Relaxed structures from a DFT study of interstitial H in amorphous In-Ga-Zn oxide (In:Ga:Zn = 10:1:1)

They can include metastable forms and reference structures, such as a clean host or a free molecule. Learned potentials proposed many of the starting structures, and made any amorphous part.

A periodic cell (Ga6HIn60O105Zn6, charge +1), relaxed in r2SCAN:
178
Lattice="13.3122 0 0 0 13.3122 0 0 0 13.3122" pbc="T T T"
O 0.883 8.749 0.006
In 2.083 3.473 0.287
In 12.04 8.847 0.302
O 2.923 1.113 0.372
Zn 7.247 6.039 0.548
In 7.54 12.64 0.732
In 9.995 3.648 0.815
O 9.181 5.604 0.823
O 6.583 4.166 0.87
O 10.082 8.192 0.906
O 6.206 0.978 1.007
O 3.899 3.987 0.98
O 5.786 9.241 1.036
O 1.181 11.725 0.963
O 11.045 1.703 1.091
Zn 13.032 1.918 1.136
In 1.482 6.939 1.111
In 8.064 8.896 1.073
H 3.202 1.159 1.326
Ga 7.327 2.511 1.334
O 3.271 8.05 1.304
Zn 5.129 11.043 1.286
In 12.292 12.216 1.279
In 2.087 9.846 1.41
O 11.811 4.653 1.54
O 8.145 10.827 1.594
O 12.676 7.367 1.807
O 12.03 10.287 1.86
In 10.755 6.495 1.996
O 1.157 2.952 2.168
O 0.136 0.357 2.252
O 7.202 7.291 2.26
O 3.486 11.14 2.275
O 8.866 2.911 2.469
In 5.072 7.928 2.507
In 5.265 4.342 2.633
O 8.156 0.059 2.655
In 2.047 12.741 2.782
O 3.624 0.834 3.001
In 9.973 1.16 2.964
O 6.355 2.584 3.027
O 1.492 6.027 3.02
O 5.89 11.851 3.117
O 11.041 12.631 3.118
In 13.026 4.081 3.241
In 5.722 0.644 3.352
O 4.537 6.189 3.359
O 1.361 9.152 3.408
In 8.013 11.45 3.573
Ga 7.878 6.443 3.724
O 9.703 6.354 3.762
In 0.068 7.56 3.79
In 11.334 10.518 3.821
O 11.73 2.352 3.938
In 2.41 2.383 4.019
O 3.815 3.855 4.08
Ga 2.941 5.493 4.078
O 9.373 9.855 4.11
O 6.995 4.906 4.225
In 12.665 0.373 4.311
O 4.886 8.97 4.324
In 4.379 10.947 4.294
O 12.403 5.795 4.417
O 1.396 0.642 4.565
O 2.396 11.568 4.644
In 7.746 2.876 4.663
O 1.103 3.842 4.808
O 12.155 8.881 4.908
O 9.279 1.3 5.003
O 12.812 11.605 4.964
O 6.335 1.186 5.325
O 7.438 7.358 5.282
In 1.019 10.062 5.299
In 10.608 5.593 5.502
O 7.644 11.58 5.568
O 2.69 6.221 5.746
O 9.394 3.912 5.824
In 8.79 8.821 5.798
In 11.025 2.416 6.007
In 4.228 7.97 6.02
In 2.738 13.13 6.03
O 3.205 1.801 6.17
In 0.59 5.316 6.157
In 6.746 5.604 6.32
O 4.608 11.798 6.258
O 12.214 0.703 6.356
In 8.754 13.2 6.467
O 10.131 7.343 6.641
O 2.609 9.236 6.558
O 6.878 3.485 6.654
O 11.923 4.33 6.68
O 0.359 7.326 6.697
In 5.198 2.221 6.782
O 10.285 11.807 7.013
O 5.074 6.43 7.066
In 11.962 8.443 7.071
In 12.374 11.972 7.095
O 0.105 10.083 7.235
In 6.512 10.866 7.234
Zn 3.43 5.406 7.496
Zn 2.211 2.816 7.593
O 5.139 9.258 7.603
O 8.164 9.548 7.602
O 9.76 1.593 7.675
O 2.108 12.27 7.798
In 8.645 3.399 7.897
O 4.059 3.666 7.942
O 1.195 4.415 7.922
In 3.591 10.751 7.898
O 8.005 5.514 8.043
O 7.554 12.562 8.083
In 1.513 8.29 8.211
O 5.341 1.414 8.724
In 9.733 6.49 8.667
In 9.568 10.719 8.662
In 12.432 4.525 8.788
O 11.809 6.665 8.772
O 11.217 9.479 8.755
O 2.879 6.699 8.867
O 10.25 4.368 9.139
O 12.67 12.746 9.08
In 11.129 0.997 9.194
O 5.184 11.655 9.202
Ga 6.208 13.221 9.178
O 2.286 1.817 9.288
O 12.583 2.471 9.335
In 4.542 7.972 9.492
O 2.962 9.521 9.465
In 1.48 13.135 9.553
O 6.476 7.252 9.658
In 4.186 2.84 9.927
O 7.808 3.211 9.851
In 6.924 5.253 9.94
O 10.223 12.392 10.044
O 0.603 8.069 10.114
O 9.54 7.726 10.336
O 8.22 10.587 10.327
In 11.816 8.151 10.365
O 5.038 4.764 10.546
O 0.217 4.824 10.606
In 0.837 2.651 10.749
In 7.563 8.666 10.695
O 7.119 0.115 10.789
O 9.991 1.832 10.78
Ga 9.578 3.728 10.791
In 2.082 5.829 10.772
In 12.184 11.634 10.934
Ga 8.57 12.273 10.949
O 1.014 11.303 10.986
O 5.512 9.231 11.129
Zn 7.371 2.015 11.346
O 8.473 5.209 11.346
In 4.71 11.132 11.25
O 0.843 0.644 11.351
O 2.71 3.739 11.388
O 3.169 7.493 11.426
In 1.781 9.295 11.354
O 3.596 12.916 11.361
O 5.406 2.364 11.72
O 11.748 9.775 11.735
O 10.769 4.074 12.206
In 9.619 6.7 12.294
O 11.726 6.932 12.251
In 1.861 12.598 12.531
In 10.334 0.942 12.592
In 5.029 4.424 12.615
In 12.613 4.962 12.575
O 7.851 7.861 12.613
O 3.283 10.207 12.623
In 4.822 0.674 12.749
O 9.042 12.606 12.679
O 11.899 12.819 12.667
O 0.182 2.941 12.842
In 4.576 8.235 12.812
O 1.327 5.502 13.022
O 5.723 11.995 13.009
O 8.458 2.236 13.08
O 5.442 6.399 13.257

A periodic cell (Ga6HIn60O105Zn6, charge +1), relaxed in HSE06:
178
Lattice="13.3122 0 0 0 13.3122 0 0 0 13.3122" pbc="T T T"
O 0.874 8.761 0.018
In 2.068 3.502 0.296
In 12.028 8.857 0.301
O 2.907 1.134 0.379
Zn 7.243 6.032 0.55
In 7.542 12.637 0.727
In 10.001 3.648 0.806
O 9.186 5.605 0.799
O 3.897 3.983 0.946
O 6.574 4.157 0.866
O 10.082 8.202 0.927
O 6.213 0.973 1.014
O 1.202 11.734 0.966
O 11.045 1.703 1.079
Zn 13.027 1.932 1.133
In 1.461 6.953 1.111
In 8.066 8.88 1.083
O 5.769 9.209 1.05
H 3.161 1.176 1.335
Ga 7.339 2.507 1.326
O 3.258 8.04 1.315
Zn 5.162 11.026 1.321
In 12.306 12.229 1.292
In 2.101 9.85 1.402
O 11.794 4.653 1.558
O 8.058 10.805 1.61
O 12.661 7.373 1.802
O 12.006 10.306 1.845
In 10.745 6.492 1.979
O 1.13 2.979 2.164
O 0.155 0.359 2.251
O 7.206 7.277 2.265
O 3.489 11.134 2.285
O 8.875 2.904 2.443
In 5.066 7.925 2.523
O 8.208 0.044 2.613
In 5.239 4.309 2.609
In 2.054 12.739 2.79
O 3.594 0.855 2.988
In 9.977 1.171 2.97
O 6.364 2.588 3.015
O 1.498 6.073 3.025
O 5.877 11.891 3.143
O 11.063 12.652 3.116
In 12.997 4.08 3.251
O 4.551 6.166 3.314
In 5.674 0.674 3.351
O 1.329 9.179 3.41
In 8.019 11.48 3.568
O 9.712 6.327 3.75
Ga 7.887 6.41 3.717
In 0.053 7.575 3.772
In 11.349 10.522 3.812
O 11.717 2.342 3.941
In 2.375 2.389 4.029
O 3.767 3.861 4.029
Ga 2.951 5.524 4.059
O 9.388 9.903 4.138
O 7.002 4.891 4.25
In 12.67 0.372 4.303
O 4.861 8.971 4.328
In 4.378 10.952 4.297
O 12.417 5.806 4.428
O 1.397 0.636 4.574
In 7.72 2.866 4.686
O 2.406 11.579 4.651
O 1.057 3.824 4.808
O 12.139 8.871 4.901
O 9.249 1.305 5.009
O 12.81 11.604 4.95
O 6.265 1.244 5.302
O 7.481 7.337 5.274
In 1.03 10.078 5.301
In 10.618 5.575 5.494
O 7.643 11.67 5.539
O 2.689 6.214 5.736
O 9.394 3.909 5.835
In 8.844 8.776 5.77
In 11.018 2.414 6.003
In 2.744 13.13 6.043
In 0.599 5.32 6.145
In 4.242 8.006 6.052
O 3.201 1.795 6.18
O 12.196 0.696 6.331
In 6.776 5.601 6.326
O 4.607 11.791 6.256
In 8.782 13.204 6.494
O 10.164 7.318 6.638
O 2.612 9.242 6.581
O 6.884 3.483 6.683
O 11.921 4.319 6.671
O 0.368 7.319 6.736
In 5.189 2.231 6.806
O 5.089 6.43 7.009
In 11.985 8.442 7.056
O 10.286 11.823 7.052
In 12.361 11.981 7.079
O 0.088 10.108 7.203
In 6.538 10.876 7.163
Zn 3.455 5.416 7.484
O 8.195 9.582 7.519
Zn 2.207 2.816 7.611
O 5.169 9.295 7.592
O 9.776 1.593 7.685
O 2.151 12.284 7.822
In 8.657 3.4 7.905
O 1.182 4.416 7.902
In 3.621 10.76 7.927
O 4.05 3.665 7.953
O 8.017 5.52 8.056
O 7.507 12.562 8.053
In 1.536 8.275 8.22
O 5.339 1.412 8.734
In 9.757 6.473 8.672
O 11.208 9.433 8.729
In 9.582 10.683 8.656
In 12.444 4.516 8.775
O 11.814 6.637 8.803
O 2.9 6.694 8.878
O 10.261 4.352 9.135
O 12.666 12.743 9.071
In 11.143 1 9.205
Ga 6.188 13.203 9.183
O 2.286 1.813 9.307
O 12.597 2.471 9.335
O 5.14 11.669 9.266
In 4.528 7.978 9.549
O 2.971 9.506 9.463
In 1.454 13.139 9.546
O 6.451 7.251 9.678
In 4.19 2.83 9.931
O 7.84 3.207 9.859
In 6.946 5.26 9.944
O 10.237 12.368 10.047
O 0.597 8.118 10.098
O 9.527 7.717 10.321
O 8.233 10.563 10.303
In 11.818 8.146 10.357
O 5.087 4.716 10.546
O 0.234 4.829 10.597
In 7.552 8.658 10.705
O 7.145 0.099 10.762
O 10.04 1.824 10.796
In 0.843 2.657 10.75
Ga 9.593 3.716 10.789
In 2.099 5.808 10.774
In 12.182 11.635 10.949
Ga 8.579 12.249 10.934
O 1.007 11.313 11.001
O 5.51 9.229 11.158
O 0.827 0.648 11.336
Zn 7.356 1.997 11.333
O 8.495 5.211 11.328
In 4.703 11.129 11.298
O 2.714 3.758 11.375
O 3.158 7.478 11.427
In 1.772 9.302 11.357
O 3.587 12.898 11.436
O 5.39 2.33 11.726
O 11.757 9.765 11.724
O 10.776 4.08 12.209
O 11.712 6.932 12.245
In 9.617 6.7 12.279
In 12.613 4.968 12.546
In 1.829 12.629 12.535
In 10.318 0.921 12.604
In 5.043 4.408 12.605
O 7.88 7.88 12.613
O 3.283 10.156 12.624
O 9.027 12.592 12.669
O 11.886 12.802 12.683
In 4.801 0.675 12.791
O 0.197 2.956 12.83
In 4.558 8.217 12.826
O 1.307 5.513 13.035
O 5.718 11.997 13.036
O 8.46 2.232 13.067
O 5.457 6.388 13.199

A periodic cell (Ga6HIn60O105Zn6, charge +1), relaxed in r2SCAN:
178
Lattice="13.3122 0 0 0 13.3122 0 0 0 13.3122" pbc="T T T"
O 5.265 6.242 0.002
O 0.829 8.807 0.051
In 1.97 3.494 0.319
In 11.985 8.854 0.299
O 2.905 0.675 0.534
Zn 7.168 5.986 0.517
In 9.969 3.641 0.83
O 10.03 8.146 0.849
In 7.395 12.511 0.808
O 6.51 4.108 0.939
O 9.117 5.573 0.881
O 5.753 9.17 0.938
Zn 4.765 10.847 0.852
O 1.105 11.678 0.898
O 6.168 0.94 1.014
In 8.003 8.837 1.03
O 11.001 1.717 1.091
Zn 12.981 1.904 1.131
O 3.928 3.494 1.106
In 1.465 7.008 1.089
H 4.074 2.544 1.262
O 3.217 8.151 1.313
In 12.316 12.179 1.269
Ga 7.303 2.441 1.364
O 11.801 4.65 1.544
In 1.916 9.882 1.586
O 8.214 10.748 1.577
O 12.63 7.381 1.821
O 12.034 10.253 1.892
In 10.728 6.485 1.994
O 0.154 0.367 2.178
O 1.187 2.933 2.183
O 3.452 11.205 2.179
O 7.139 7.258 2.256
In 2.254 13.055 2.421
O 8.85 2.88 2.489
In 5.007 7.921 2.472
O 8.146 0.005 2.695
In 5.421 4.374 2.816
In 9.975 1.122 2.952
O 1.463 6.031 2.973
O 6.383 2.517 3.12
O 5.967 11.781 3.107
O 11.073 12.629 3.093
In 13.068 4.093 3.234
O 4.434 6.157 3.269
In 5.927 0.53 3.537
O 1.351 9.104 3.488
O 3.83 0.64 3.589
In 8.03 11.336 3.561
Ga 7.89 6.496 3.732
O 9.71 6.377 3.784
In 0.031 7.544 3.796
In 11.34 10.514 3.843
O 11.809 2.383 3.931
O 3.898 3.855 4.143
Ga 2.858 5.425 4.085
O 9.402 9.785 4.126
In 2.512 2.383 4.155
O 7.025 4.938 4.239
In 4.352 10.979 4.157
In 12.724 0.36 4.255
O 4.822 8.97 4.265
O 12.42 5.772 4.449
O 1.425 0.677 4.459
O 2.383 11.51 4.613
In 7.84 2.899 4.686
O 1.267 4 4.758
O 12.159 8.873 4.943
O 9.376 1.319 4.986
O 12.787 11.612 4.972
O 7.435 7.378 5.3
In 1.008 10.103 5.334
O 6.579 1.14 5.504
In 10.627 5.6 5.523
O 7.703 11.568 5.551
O 2.713 6.246 5.742
O 9.436 3.912 5.838
In 8.81 8.82 5.848
In 2.834 13.124 5.844
In 4.155 7.966 5.938
In 11.087 2.407 6.003
O 3.224 1.804 6.248
In 0.591 5.34 6.198
O 4.655 11.772 6.178
O 12.302 0.731 6.315
In 6.738 5.656 6.37
In 8.706 13.254 6.428
O 6.884 3.543 6.643
O 2.573 9.219 6.603
O 11.959 4.335 6.71
O 10.146 7.331 6.671
In 5.247 2.228 6.8
O 0.361 7.329 6.775
O 10.28 11.884 7.026
O 5.056 6.504 7.109
In 11.974 8.478 7.098
In 12.369 12.029 7.09
In 6.503 10.893 7.165
O 0.084 10.13 7.268
Zn 3.426 5.422 7.533
O 5.132 9.266 7.499
Zn 2.254 2.825 7.647
O 8.136 9.564 7.619
O 9.791 1.612 7.673
O 2.179 12.363 7.729
In 3.574 10.778 7.817
In 8.669 3.401 7.903
O 1.247 4.439 7.943
O 4.106 3.685 7.969
O 8.033 5.504 8.049
O 7.608 12.537 8.079
In 1.531 8.312 8.269
In 9.523 10.792 8.649
O 5.375 1.394 8.725
In 9.748 6.494 8.689
O 11.111 9.448 8.746
In 12.44 4.54 8.826
O 11.819 6.647 8.836
O 2.937 6.726 8.952
O 5.238 11.629 9.092
O 12.678 12.77 9.085
In 11.114 0.996 9.228
O 10.241 4.372 9.182
In 4.682 8.016 9.246
Ga 6.259 13.201 9.159
O 12.571 2.487 9.332
O 2.312 1.886 9.381
O 3.066 9.566 9.497
In 1.556 13.116 9.539
O 6.551 7.215 9.601
O 7.797 3.169 9.847
In 4.232 2.782 9.937
In 6.923 5.212 9.934
O 0.558 8.19 10.098
O 10.203 12.4 10.096
O 9.534 7.67 10.401
In 11.78 8.188 10.382
O 8.22 10.55 10.366
O 5.047 4.705 10.552
O 0.297 4.786 10.642
In 7.575 8.622 10.718
O 7.146 0.103 10.766
O 10.027 1.854 10.836
In 0.792 2.609 10.773
Ga 9.546 3.714 10.818
In 2.165 5.771 10.813
In 12.202 11.666 10.941
O 1.022 11.287 10.968
Ga 8.55 12.224 11.017
O 5.486 9.13 11.059
In 4.638 11.051 11.059
O 3.565 12.882 11.2
O 0.796 0.602 11.309
Zn 7.354 1.973 11.369
O 8.384 5.141 11.416
In 1.76 9.304 11.41
O 2.824 3.76 11.609
O 2.92 7.47 11.658
O 11.714 9.81 11.743
O 5.368 2.27 11.767
O 10.714 4.203 12.222
In 9.612 6.61 12.322
O 11.732 6.945 12.26
In 1.871 12.588 12.505
In 10.252 0.888 12.635
In 4.998 4.278 12.614
In 12.597 4.985 12.588
O 7.753 7.715 12.62
O 3.362 10.235 12.6
O 11.839 12.809 12.682
In 4.735 0.545 12.775
O 0.108 2.92 12.831
In 4.542 8.137 12.752
O 8.932 12.597 12.755
O 5.711 11.93 12.874
O 8.431 2.261 13.093
O 1.293 5.455 13.138

A periodic cell (Ga6HIn60O105Zn6, charge +1), relaxed in HSE06:
178
Lattice="13.3122 0 0 0 13.3122 0 0 0 13.3122" pbc="T T T"
O 0.802 8.836 0.073
In 1.946 3.6 0.343
In 11.957 8.878 0.306
O 2.942 0.61 0.53
Zn 7.151 5.969 0.515
In 9.975 3.635 0.828
O 9.117 5.569 0.845
O 10.012 8.151 0.849
Zn 4.746 10.818 0.835
In 7.406 12.503 0.795
O 6.479 4.096 0.924
O 5.724 9.131 0.936
O 1.11 11.677 0.906
O 6.189 0.923 0.991
In 7.979 8.821 1.038
O 11.01 1.708 1.09
Zn 12.991 1.919 1.136
O 3.898 3.46 1.101
In 1.427 7.045 1.096
H 3.987 2.505 1.242
Ga 7.304 2.436 1.342
O 3.19 8.16 1.318
In 12.338 12.204 1.284
O 11.773 4.655 1.569
In 1.908 9.89 1.606
O 8.13 10.722 1.601
O 12.59 7.404 1.826
O 11.979 10.289 1.878
In 10.705 6.482 1.975
O 0.195 0.375 2.19
O 1.145 2.977 2.171
O 3.453 11.193 2.19
O 7.13 7.24 2.259
In 2.276 13.058 2.405
O 8.853 2.868 2.463
In 4.98 7.907 2.469
O 8.175 13.301 2.659
In 5.4 4.337 2.808
In 9.968 1.126 2.957
O 1.454 6.091 2.98
O 6.397 2.511 3.09
O 11.104 12.663 3.101
In 13.033 4.095 3.248
O 4.417 6.125 3.199
O 5.951 11.821 3.158
In 5.882 0.555 3.531
O 1.295 9.141 3.492
O 3.794 0.683 3.559
In 8.019 11.367 3.567
Ga 7.88 6.456 3.725
O 9.702 6.348 3.768
In -0.001 7.56 3.785
In 11.345 10.527 3.843
O 11.804 2.382 3.944
O 3.866 3.858 4.123
Ga 2.846 5.439 4.067
In 2.491 2.389 4.195
O 6.999 4.917 4.249
O 9.406 9.842 4.168
In 4.35 10.975 4.166
In 12.733 0.363 4.259
O 4.787 8.958 4.254
O 1.415 0.695 4.516
O 12.42 5.784 4.461
O 2.399 11.524 4.637
In 7.809 2.886 4.704
O 1.257 4.03 4.737
O 12.13 8.867 4.94
O 9.346 1.318 4.993
O 12.784 11.612 4.97
O 7.474 7.344 5.3
In 1.019 10.126 5.338
O 6.494 1.217 5.462
In 10.623 5.584 5.514
O 7.699 11.662 5.537
O 2.729 6.255 5.73
O 9.431 3.905 5.836
In 8.852 8.772 5.832
In 4.151 7.98 5.946
In 2.828 13.129 5.872
In 11.076 2.406 5.997
In 0.588 5.35 6.189
O 4.655 11.764 6.182
O 12.267 0.719 6.305
O 3.221 1.8 6.271
In 6.76 5.654 6.39
In 8.78 13.237 6.46
O 2.577 9.226 6.618
O 6.894 3.553 6.679
O 11.957 4.325 6.696
O 10.178 7.305 6.675
In 5.238 2.249 6.811
O 0.371 7.324 6.814
O 5.074 6.519 7.082
In 11.998 8.48 7.078
In 6.526 10.919 7.128
O 10.303 11.873 7.07
In 12.375 12.037 7.093
O 0.078 10.151 7.243
Zn 3.448 5.438 7.525
O 5.154 9.282 7.486
O 8.16 9.6 7.547
O 9.809 1.611 7.68
Zn 2.255 2.827 7.684
In 3.599 10.78 7.826
O 2.223 12.378 7.769
In 8.683 3.399 7.91
O 1.23 4.44 7.919
O 4.098 3.69 7.97
O 8.06 5.508 8.062
O 7.594 12.556 8.056
In 1.558 8.303 8.282
O 5.382 1.397 8.72
In 9.781 6.471 8.705
O 11.117 9.396 8.723
In 9.548 10.743 8.654
In 12.46 4.52 8.811
O 11.832 6.607 8.878
O 2.967 6.729 8.97
O 5.243 11.628 9.105
O 12.691 12.768 9.093
In 11.13 0.986 9.231
O 10.264 4.344 9.17
In 4.71 8.034 9.222
Ga 6.259 13.199 9.152
O 12.583 2.478 9.336
O 2.329 1.917 9.442
O 3.082 9.553 9.483
O 6.553 7.212 9.608
In 1.577 13.113 9.566
In 4.266 2.783 9.928
O 7.841 3.166 9.858
In 6.97 5.219 9.946
O 0.56 8.223 10.086
O 10.222 12.367 10.089
O 8.232 10.534 10.346
O 9.529 7.678 10.382
In 11.79 8.179 10.377
O 5.127 4.648 10.539
O 0.326 4.768 10.636
O 7.165 0.092 10.745
In 7.569 8.62 10.717
O 10.063 1.822 10.841
In 0.771 2.59 10.791
Ga 9.58 3.689 10.812
In 2.167 5.782 10.818
O 1.019 11.281 10.99
In 12.21 11.668 10.962
Ga 8.565 12.213 10.996
O 5.478 9.117 11.057
In 4.644 11.039 11.059
O 3.563 12.853 11.2
O 0.815 0.589 11.321
Zn 7.347 1.963 11.36
O 8.455 5.154 11.379
In 1.746 9.305 11.424
O 2.88 3.874 11.677
O 2.87 7.472 11.696
O 11.722 9.798 11.733
O 5.349 2.241 11.761
O 10.744 4.13 12.229
In 9.599 6.643 12.314
O 11.706 6.935 12.25
In 1.886 12.57 12.512
In 10.248 0.878 12.647
In 4.965 4.263 12.6
In 12.579 4.986 12.55
O 7.759 7.735 12.613
O 3.363 10.222 12.585
In 4.523 8.119 12.742
O 8.929 12.588 12.738
O 11.831 12.797 12.698
In 4.746 0.522 12.771
O 0.146 2.933 12.824
O 5.71 11.914 12.877
O 8.437 2.26 13.077
O 1.218 5.503 13.159
O 5.268 6.231 13.252

A periodic cell (Ga6HIn60O105Zn6, charge -1), relaxed in r2SCAN:
178
Lattice="13.3122 0 0 0 13.3122 0 0 0 13.3122" pbc="T T T"
O 5.14 6.331 0.028
In 12.093 8.793 0.238
In 2.23 2.783 0.413
Zn 7.113 6.015 0.486
O 2.927 0.728 0.634
O 10.012 8.155 0.703
In 10.007 3.675 0.814
In 7.552 12.597 0.825
O 6.479 4.133 0.91
O 9.111 5.584 0.877
O 1.169 11.719 0.888
In 8.045 8.861 0.96
O 5.849 9.261 0.97
O 6.243 0.951 1.129
O 11.014 1.735 1.099
O 3.708 4.11 1.067
In 2.797 6.125 1.065
Zn 12.961 1.946 1.237
O 3.352 8.152 1.203
Zn 5.07 11.024 1.199
In 12.36 12.198 1.224
Ga 7.323 2.508 1.377
In 1.964 9.78 1.38
O 11.835 4.682 1.523
O 8.252 10.766 1.578
O 11.934 10.294 1.751
O 12.493 7.509 1.9
In 10.721 6.55 1.985
O 0.165 0.344 2.216
O 7.163 7.286 2.236
O 3.46 11.137 2.174
O 1.254 2.795 2.289
O 8.86 2.906 2.497
In 5.089 7.986 2.494
In 2.223 12.94 2.52
In 5.305 4.348 2.73
O 1.469 5.752 2.659
O 8.167 13.3 2.772
In 9.998 1.145 2.972
O 4.244 6.167 2.95
O 6.364 2.55 3.142
O 5.95 11.754 3.076
O 11.073 12.636 3.064
In 13.152 4.17 3.167
O 1.378 9.243 3.323
In 5.93 0.542 3.531
O 3.824 0.601 3.64
In 0.376 7.458 3.6
In 8.058 11.298 3.565
Ga 7.897 6.472 3.7
In 11.415 10.43 3.741
O 9.707 6.318 3.76
O 11.791 2.393 3.902
Ga 2.741 5.403 4.066
O 9.467 9.766 4.132
In 2.513 2.398 4.161
O 3.881 3.921 4.169
O 6.935 4.973 4.174
In 4.306 10.979 4.181
In 12.703 0.375 4.258
O 4.865 8.991 4.286
O 12.539 5.833 4.445
O 1.386 0.737 4.566
O 2.346 11.6 4.558
In 7.828 2.945 4.666
O 1.262 4.036 4.737
O 12.368 8.854 4.858
O 12.75 11.618 4.944
O 9.352 1.336 4.992
O 2.226 6.877 5.04
In 0.973 10.117 5.219
O 7.462 7.383 5.262
O 6.602 1.101 5.527
In 10.716 5.599 5.464
O 7.668 11.453 5.551
O 9.402 3.964 5.814
In 8.806 8.825 5.844
In 3.953 7.995 5.878
In 2.824 13.176 5.866
In 11.051 2.432 5.983
O 4.643 11.765 6.179
O 12.231 0.73 6.314
O 3.276 1.856 6.254
H 2.735 4.852 6.343
In 0.674 5.357 6.266
In 6.709 5.681 6.319
In 8.628 13.241 6.392
O 2.513 9.359 6.532
O 6.862 3.559 6.599
O 10.17 7.323 6.626
O 11.931 4.32 6.688
O 4.882 6.394 6.735
In 5.267 2.223 6.867
O 0.275 7.256 7.019
In 11.966 8.514 6.963
O 10.227 11.857 6.998
In 12.316 12.03 7.051
O 0.061 10.15 7.245
In 6.46 10.786 7.185
O 5.03 9.218 7.554
O 8.113 9.487 7.649
O 9.729 1.61 7.662
Zn 2.294 2.906 7.656
Zn 3.495 5.348 7.671
O 2.15 12.408 7.717
In 3.551 10.836 7.829
In 8.622 3.422 7.886
O 1.038 4.308 8.03
O 7.952 5.548 8.054
O 7.593 12.45 8.053
O 4.199 3.619 8.156
In 1.466 8.444 8.219
In 9.723 6.475 8.648
In 9.52 10.755 8.632
O 11.096 9.38 8.678
O 5.391 1.324 8.755
O 2.856 6.779 8.824
In 12.391 4.466 8.871
O 11.751 6.548 8.958
O 12.614 12.78 9.049
O 10.188 4.324 9.14
O 5.219 11.609 9.13
In 11.048 1.012 9.22
Ga 6.287 13.145 9.156
O 2.26 1.848 9.305
In 4.494 8.084 9.449
O 2.887 9.633 9.403
O 12.507 2.443 9.526
In 1.402 13.203 9.482
O 6.363 7.185 9.659
O 7.734 3.191 9.808
In 6.843 5.184 9.969
In 4.212 2.632 10.056
O 10.204 12.397 10.062
O 0.615 8.059 10.163
O 9.478 7.652 10.37
In 11.769 8.146 10.356
O 8.274 10.515 10.379
O 4.975 4.656 10.617
In 7.554 8.58 10.646
O 0.29 4.774 10.68
O 7.175 0.046 10.766
O 9.881 1.848 10.824
Ga 9.58 3.748 10.831
In 1.797 6.262 10.751
In 0.885 2.668 10.85
O 1.014 11.375 10.866
In 12.186 11.659 10.926
Ga 8.593 12.195 11.018
O 5.574 9.305 11.071
In 4.8 11.23 11.204
Zn 7.438 1.958 11.334
O 3.249 7.691 11.319
In 1.797 9.435 11.349
O 3.724 13.03 11.327
O 0.876 0.64 11.374
O 8.398 5.141 11.397
O 2.9 3.152 11.744
O 11.679 9.793 11.656
O 5.531 2.271 11.847
O 10.806 4.187 12.212
O 11.749 6.924 12.242
In 9.623 6.62 12.316
O 3.345 10.391 12.534
In 1.969 12.556 12.473
In 10.309 0.941 12.617
In 4.896 4.273 12.631
O 7.676 7.678 12.59
O 11.868 12.847 12.638
In 12.774 5.033 12.723
In 4.645 8.318 12.739
O 9.027 12.608 12.737
O 1.486 5.776 12.828
In 4.808 0.644 12.915
O 0.233 2.98 12.985
O 5.804 12.003 13.012
O 8.464 2.254 13.134
O 0.829 8.991 13.15
